Relaxed structures: R-3c LaAlO3(0001) on P63mc BeO(0001)B

2 cells of LaAlO3(0001) on 8 of BeO(0001)B, with [2-1-10] along [11-20]; the film is strained by +0.5% and +0.5% in the plane and −0.1% along its normal. The learned potential PET-MAD placed the film on the substrate, for up to three pairs of terminations. DFT then relaxed up to 6 Å on each side of the interface, with the rest of the substrate held and the rest of the film rigid, and the same atoms of each slab alone.

The interface (18 Al, 72 Be, 18 La and 126 O atoms), relaxed in r2SCAN+rVV10:
234
Lattice="5.3774 0 0 0 9.3139 0 0 0 53.76" pbc="T T F"
Be 2.721 1.573 7.006
Be 5.344 1.572 7.007
Be 4.033 3.843 7.008
Be 0.032 6.23 7.006
Be 2.655 6.229 7.007
Be 1.345 8.5 7.008
O 1.345 0.776 7.164
O 4.032 0.836 7.204
O 2.739 3.077 7.204
O 5.326 3.075 7.204
O 4.033 5.433 7.164
O 1.344 5.493 7.204
O 0.051 7.734 7.204
O 2.637 7.732 7.204
Be 4.034 0.738 8.803
Be 0.033 3.122 8.803
Be 2.657 3.123 8.804
Be 1.345 5.395 8.803
Be 2.722 7.779 8.803
Be 5.346 7.78 8.804
Be 1.345 0.775 8.92
Be 4.034 5.432 8.92
O 0.006 1.547 9.375
O 2.683 1.548 9.375
O 1.344 3.88 9.392
O 4.033 3.886 9.375
O 2.695 6.204 9.375
O 5.372 6.205 9.375
O 1.345 8.543 9.375
O 4.033 8.537 9.392
Be 0 1.552 11.021
Be 2.689 1.552 11.021
Be 1.344 3.881 11.021
Be 4.033 3.881 11.021
Be 0 6.209 11.021
Be 2.689 6.209 11.021
Be 1.344 8.538 11.021
Be 4.033 8.538 11.021
O 1.344 0.776 11.554
O 4.033 0.776 11.554
O 0 3.105 11.554
O 2.689 3.105 11.554
O 1.344 5.433 11.554
O 4.033 5.433 11.554
O 0 7.762 11.554
O 2.689 7.762 11.554
Be 1.344 0.776 13.204
Be 4.033 0.776 13.204
Be 0 3.105 13.204
Be 2.689 3.105 13.204
Be 1.344 5.433 13.204
Be 4.033 5.433 13.204
Be 0 7.762 13.204
Be 2.689 7.762 13.204
O 0 1.552 13.737
O 2.689 1.552 13.737
O 1.344 3.881 13.737
O 4.033 3.881 13.737
O 0 6.209 13.737
O 2.689 6.209 13.737
O 1.344 8.538 13.737
O 4.033 8.538 13.737
Be 0 1.552 15.387
Be 2.689 1.552 15.387
Be 1.344 3.881 15.387
Be 4.033 3.881 15.387
Be 0 6.209 15.387
Be 2.689 6.209 15.387
Be 1.344 8.538 15.387
Be 4.033 8.538 15.387
O 1.344 0.776 15.92
O 4.033 0.776 15.92
O 0 3.105 15.92
O 2.689 3.105 15.92
O 1.344 5.433 15.92
O 4.033 5.433 15.92
O 0 7.762 15.92
O 2.689 7.762 15.92
Be 1.344 0.776 17.57
Be 4.033 0.776 17.57
Be 0 3.105 17.57
Be 2.689 3.105 17.57
Be 1.344 5.433 17.57
Be 4.033 5.433 17.57
Be 0 7.762 17.57
Be 2.689 7.762 17.57
O 0 1.552 18.103
O 2.689 1.552 18.103
O 1.344 3.881 18.103
O 4.033 3.881 18.103
O 0 6.209 18.103
O 2.689 6.209 18.103
O 1.344 8.538 18.103
O 4.033 8.538 18.103
Be 0 1.552 19.753
Be 2.689 1.552 19.753
Be 1.344 3.881 19.753
Be 4.033 3.881 19.753
Be 0 6.209 19.753
Be 2.689 6.209 19.753
Be 1.344 8.538 19.753
Be 4.033 8.538 19.753
O 1.344 0.776 20.286
O 4.033 0.776 20.286
O 0 3.105 20.286
O 2.689 3.105 20.286
O 1.344 5.433 20.286
O 4.033 5.433 20.286
O 0 7.762 20.286
O 2.689 7.762 20.286
Be 4.031 0.749 21.932
Be 1.344 0.784 21.915
Be 2.688 3.096 21.918
Be 5.369 3.101 21.924
Be 1.35 5.446 21.912
Be 4.029 5.424 21.924
Be 2.7 7.767 21.948
Be 5.369 7.774 21.936
O 2.692 1.549 22.437
O 5.371 1.554 22.447
O 5.377 6.21 22.444
O 1.342 3.901 22.456
O 4.022 3.863 22.488
O 2.695 6.204 22.483
O 4.034 8.511 22.513
O 1.346 8.558 22.484
Be 5.337 6.21 24.042
Be 2.766 1.499 24.061
Be 5.293 1.496 24.073
Be 3.986 3.842 24.142
Be 1.361 3.948 24.059
Be 2.755 6.177 24.128
Be 1.345 8.646 24.111
Be 4.035 8.537 24.293
O 4.031 0.76 24.611
O 1.339 0.877 24.647
O 4.074 5.394 24.637
O 0.054 3.116 24.675
O 2.598 3.054 24.668
O 1.322 5.506 24.686
O 0.085 7.726 24.714
O 2.61 7.718 24.742
Be 1.369 2.247 25.497
Be 1.352 7.102 25.582
La 5.294 4.678 26.728
O 0.999 2.398 26.989
O 1.204 6.806 27.108
O 2.996 4.67 27.262
Al 2.588 6.176 28.181
Al 0.138 1.685 28.3
O 4.173 0.736 28.923
La 2.68 3.199 29.088
O 5.151 3.238 29.1
O 4.25 5.825 29.113
O 2.614 7.777 29.145
La 0.11 7.842 29.152
O 1.413 0.969 29.253
O 1.502 5.337 29.33
Al 2.78 0.061 30.116
Al 0.011 4.759 30.236
O 2.948 1.613 31.288
O 1.239 3.75 31.334
O 3.94 4.133 31.271
La 2.755 6.335 31.331
O 4.086 8.531 31.25
O 1.385 8.705 31.328
La 0.051 1.596 31.393
O 0.191 6.275 31.363
Al 2.731 3.187 32.372
Al 0.072 7.832 32.397
La 2.744 0.08 33.489
O 5.294 0.079 33.49
O 1.47 2.287 33.489
O 4.163 2.534 33.488
La 0.055 4.737 33.489
O 2.605 4.736 33.49
O 4.159 6.944 33.489
O 1.474 7.191 33.488
Al 0.057 1.634 34.578
Al 2.746 6.29 34.578
O 1.33 0.731 35.663
O 4.02 0.982 35.665
O 0.2 3.188 35.665
La 2.745 3.187 35.664
O 4.019 5.388 35.663
O 1.332 5.639 35.665
La 0.056 7.844 35.664
O 2.888 7.844 35.665
Al 2.746 0.082 36.753
Al 0.057 4.739 36.753
La 0.055 1.633 37.84
O 2.605 1.631 37.841
O 4.159 3.839 37.84
O 1.474 4.086 37.839
La 2.744 6.29 37.84
O 5.294 6.288 37.841
O 1.47 8.496 37.84
O 4.163 8.743 37.839
Al 2.746 3.186 38.928
Al 0.057 7.843 38.928
O 0.2 0.083 40.016
La 2.745 0.082 40.015
O 4.019 2.284 40.014
O 1.332 2.534 40.016
La 0.056 4.739 40.015
O 2.888 4.74 40.016
O 1.33 6.941 40.014
O 4.02 7.191 40.016
Al 0.079 1.63 41.102
Al 2.748 6.292 41.112
O 1.569 1.051 42.115
La 2.751 3.239 42.127
O 2.63 7.845 42.144
O 4.247 0.702 42.217
O 5.28 3.179 42.234
O 1.463 5.402 42.232
O 4.156 5.593 42.191
La 0.044 7.782 42.172
Al 2.777 0.065 43.217
Al 0.036 4.752 43.42
O 1.265 8.843 44.132
La 0.071 1.596 44.291
O 2.942 1.585 44.334
O 1.323 3.789 44.409
La 2.724 6.326 44.389
O 0.138 6.372 44.378
O 3.947 8.421 44.39
O 3.977 4.086 44.472
Al 2.722 3.129 45.258
Al 0.3 7.941 45.359
O 1.814 7.378 46.234
O 5.226 0.066 46.371
La 2.882 0.183 46.523
O 2.627 2.41 46.793

The strained slab of R-3c LaAlO3(0001) alone (18 Al, 18 La and 54 O atoms), relaxed in r2SCAN+rVV10:
90
Lattice="5.3774 0 0 0 9.3139 0 0 0 33.6" pbc="T T F"
O 0.264 2.43 6.766
La 5.302 4.641 6.959
O 2.935 4.711 7.184
O 1.001 6.717 7.308
Al 2.507 6.164 8.193
Al 0.081 1.689 8.284
O 4.192 0.727 9.053
O 1.464 1.012 9.145
O 4.23 5.71 9.138
La 0.069 7.801 9.145
La 2.724 3.203 9.227
O 5.217 3.215 9.218
O 2.656 7.749 9.164
O 1.54 5.272 9.421
Al 2.759 0.054 10.127
Al 0.018 4.74 10.318
O 2.898 1.624 11.309
O 3.918 4.113 11.321
O 4.019 8.526 11.345
O 1.333 8.716 11.31
La 0.043 1.576 11.408
O 1.217 3.753 11.432
O 0.164 6.274 11.396
La 2.75 6.336 11.374
Al 2.715 3.176 12.442
Al 0.049 7.829 12.432
La 2.739 0.068 13.535
O 5.289 0.067 13.536
O 1.465 2.274 13.534
O 4.158 2.522 13.534
La 0.05 4.725 13.535
O 2.6 4.723 13.536
O 4.154 6.931 13.534
O 1.469 7.179 13.534
Al 0.052 1.621 14.623
Al 2.741 6.278 14.623
O 1.325 0.719 15.709
O 4.015 0.97 15.711
O 0.195 3.175 15.71
La 2.74 3.175 15.71
O 4.013 5.376 15.709
O 1.326 5.626 15.711
La 0.051 7.832 15.71
O 2.883 7.832 15.71
Al 2.74 0.069 16.799
Al 0.052 4.726 16.799
La 0.05 1.621 17.886
O 2.6 1.619 17.887
O 4.154 3.827 17.885
O 1.469 4.074 17.884
La 2.739 6.278 17.886
O 5.289 6.276 17.887
O 1.465 8.484 17.885
O 4.158 8.731 17.884
Al 2.741 3.174 18.974
Al 0.052 7.83 18.974
O 0.195 0.071 20.061
La 2.74 0.07 20.061
O 4.013 2.271 20.059
O 1.326 2.522 20.062
La 0.051 4.727 20.061
O 2.883 4.728 20.061
O 1.325 6.928 20.059
O 4.015 7.179 20.062
Al 0.074 1.618 21.147
Al 2.742 6.28 21.158
O 1.563 1.038 22.161
La 2.746 3.226 22.172
O 4.151 5.581 22.237
La 0.038 7.77 22.218
O 2.625 7.833 22.19
O 4.241 0.69 22.262
O 5.275 3.167 22.279
O 1.458 5.39 22.278
Al 2.772 0.053 23.262
Al 0.03 4.74 23.465
O 1.26 8.831 24.178
La 0.066 1.584 24.337
O 2.937 1.573 24.379
La 2.719 6.314 24.434
O 0.133 6.359 24.424
O 3.942 8.408 24.436
O 1.318 3.777 24.455
O 3.972 4.074 24.517
Al 2.716 3.117 25.303
Al 0.295 7.929 25.404
O 1.809 7.366 26.279
O 5.221 0.054 26.417
La 2.877 0.171 26.568
O 2.622 2.398 26.839

The interface (18 Al, 72 Be, 18 La and 126 O atoms), relaxed in r2SCAN+rVV10:
234
Lattice="5.3774 0 0 0 9.3139 0 0 0 56" pbc="T T F"
O 2.708 4.633 7.403
O 0.02 9.29 7.403
Be 2.685 3.335 8.348
Be 5.373 7.992 8.348
Be 1.179 0.672 8.384
Be 4.242 0.661 8.367
Be 1.553 5.318 8.367
Be 3.867 5.329 8.384
O 2.688 1.536 8.678
O 0 6.192 8.678
Be 0.001 3.107 8.994
Be 2.69 7.764 8.994
O 0.009 1.595 9.141
O 1.305 3.857 9.131
O 4.06 3.854 9.143
O 2.698 6.252 9.141
O 1.371 8.511 9.143
O 3.994 8.514 9.131
Be 2.691 1.558 10.561
Be 0.003 6.215 10.561
Be 5.373 1.513 10.749
Be 1.367 3.888 10.746
Be 4.027 3.886 10.744
Be 2.684 6.17 10.749
Be 1.338 8.543 10.744
Be 4.055 8.545 10.746
O 1.374 0.785 11.221
O 4.003 0.779 11.224
O 2.699 3.083 11.22
O 1.314 5.436 11.224
O 4.063 5.442 11.221
O 0.01 7.74 11.22
O 0.007 3.09 11.253
O 2.696 7.747 11.253
Be 1.344 0.776 12.877
Be 4.033 0.776 12.877
Be 0 3.105 12.877
Be 2.689 3.105 12.877
Be 1.344 5.433 12.877
Be 4.033 5.433 12.877
Be 0 7.762 12.877
Be 2.689 7.762 12.877
O 0 1.552 13.41
O 2.689 1.552 13.41
O 1.344 3.881 13.41
O 4.033 3.881 13.41
O 0 6.209 13.41
O 2.689 6.209 13.41
O 1.344 8.538 13.41
O 4.033 8.538 13.41
Be 0 1.552 15.06
Be 2.689 1.552 15.06
Be 1.344 3.881 15.06
Be 4.033 3.881 15.06
Be 0 6.209 15.06
Be 2.689 6.209 15.06
Be 1.344 8.538 15.06
Be 4.033 8.538 15.06
O 1.344 0.776 15.593
O 4.033 0.776 15.593
O 0 3.105 15.593
O 2.689 3.105 15.593
O 1.344 5.433 15.593
O 4.033 5.433 15.593
O 0 7.762 15.593
O 2.689 7.762 15.593
Be 1.344 0.776 17.243
Be 4.033 0.776 17.243
Be 0 3.105 17.243
Be 2.689 3.105 17.243
Be 1.344 5.433 17.243
Be 4.033 5.433 17.243
Be 0 7.762 17.243
Be 2.689 7.762 17.243
O 0 1.552 17.776
O 2.689 1.552 17.776
O 1.344 3.881 17.776
O 4.033 3.881 17.776
O 0 6.209 17.776
O 2.689 6.209 17.776
O 1.344 8.538 17.776
O 4.033 8.538 17.776
Be 0 1.552 19.426
Be 2.689 1.552 19.426
Be 1.344 3.881 19.426
Be 4.033 3.881 19.426
Be 0 6.209 19.426
Be 2.689 6.209 19.426
Be 1.344 8.538 19.426
Be 4.033 8.538 19.426
O 1.344 0.776 19.959
O 4.033 0.776 19.959
O 0 3.105 19.959
O 2.689 3.105 19.959
O 1.344 5.433 19.959
O 4.033 5.433 19.959
O 0 7.762 19.959
O 2.689 7.762 19.959
Be 1.344 0.776 21.609
Be 4.033 0.776 21.609
Be 0 3.105 21.609
Be 2.689 3.105 21.609
Be 1.344 5.433 21.609
Be 4.033 5.433 21.609
Be 0 7.762 21.609
Be 2.689 7.762 21.609
O 0 1.552 22.142
O 2.689 1.552 22.142
O 1.344 3.881 22.142
O 4.033 3.881 22.142
O 0 6.209 22.142
O 2.689 6.209 22.142
O 1.344 8.538 22.142
O 4.033 8.538 22.142
Be 0.029 1.51 23.794
Be 2.659 1.503 23.783
Be 1.346 3.886 23.785
Be 4.045 3.903 23.763
Be 2.715 6.222 23.765
Be 5.373 6.272 23.768
Be 1.292 8.533 23.8
Be 4.072 8.508 23.798
O 1.344 0.758 24.332
O 4.027 0.762 24.349
O 2.683 3.114 24.343
O 1.357 5.424 24.346
O 4.055 5.437 24.271
O 5.369 7.759 24.251
O 0.016 3.111 24.367
O 2.69 7.77 24.352
Be 4.029 0.997 25.935
Be 5.156 2.938 25.947
Be 2.912 2.955 25.905
Be 4.069 5.48 25.865
Be 1.377 5.746 25.887
Be 2.454 7.651 25.91
Be 1.336 0.731 26.099
O 2.756 6.213 26.424
O 5.362 1.524 26.465
O 2.692 1.561 26.465
O 4.024 3.902 26.453
O 0.063 6.09 26.586
O 1.427 8.506 26.633
Be 0.318 7.582 27.214
O 4.813 7.772 28.444
La 4.312 5.171 28.68
O 0.059 3.201 29.132
O 1.915 5.241 29.068
Al 1.555 3.737 30.023
Al 4.537 8.251 30.064
O 3.247 9.149 30.848
La 4.499 2.097 30.931
O 3.286 4.175 30.938
O 4.32 6.658 30.854
O 1.721 2.137 30.951
La 1.78 6.681 31.022
O 0.52 8.891 30.963
O 0.613 4.589 31.287
Al 1.819 0.538 31.925
Al 4.456 5.165 32.092
O 0.394 1.214 33.104
O 3.089 1.386 33.13
O 2.983 5.84 33.074
O 1.957 8.312 33.126
La 1.815 3.564 33.173
O 4.577 3.66 33.217
O 0.265 6.192 33.201
La 4.478 8.347 33.203
Al 4.487 2.09 34.225
Al 1.773 6.748 34.227
La 1.799 0.529 35.325
O 4.349 0.531 35.327
O 0.529 2.733 35.324
O 3.214 2.98 35.325
O 1.66 5.188 35.327
La 4.488 5.186 35.325
O 3.218 7.39 35.324
O 0.525 7.637 35.325
Al 1.801 3.633 36.414
Al 4.49 8.29 36.414
O 1.944 2.079 37.501
La 4.489 2.08 37.501
O 0.387 4.285 37.502
O 3.074 4.536 37.499
La 1.8 6.737 37.501
O 4.632 6.736 37.501
O 3.075 8.942 37.502
O 0.385 9.193 37.499
Al 1.801 0.528 38.589
Al 4.49 5.185 38.589
O 3.218 1.181 39.675
O 0.525 1.428 39.676
La 1.799 3.634 39.676
O 4.349 3.636 39.678
O 0.529 5.838 39.675
O 3.214 6.085 39.676
O 1.66 8.293 39.678
La 4.488 8.291 39.676
Al 4.49 2.081 40.764
Al 1.801 6.738 40.764
La 1.8 0.528 41.852
O 4.632 0.527 41.852
O 3.075 2.733 41.852
O 0.385 2.983 41.85
O 1.944 5.184 41.852
La 4.489 5.185 41.852
O 0.387 7.39 41.852
O 3.074 7.64 41.85
Al 1.803 3.632 42.948
Al 4.512 8.294 42.938
O 1.685 2.079 43.98
La 4.476 2.142 44.008
O 3.212 4.331 44.027
La 1.806 6.685 43.963
O 0.624 8.873 43.951
O 0.518 4.521 44.068
O 4.335 6.745 44.07
O 3.302 9.222 44.053
Al 1.832 0.545 45.053
Al 4.468 5.172 45.256
O 0.32 1.081 45.968
La 4.503 8.328 46.128
O 3.002 1.503 46.226
La 1.779 3.598 46.225
O 4.571 3.552 46.214
O 0.379 6.134 46.245
O 1.998 8.339 46.17
O 3.032 5.838 46.308
Al 1.777 6.795 47.094
Al 4.732 1.983 47.195
O 0.87 2.546 48.07
O 4.282 0.544 48.207
La 1.938 0.427 48.359
O 1.682 7.514 48.629
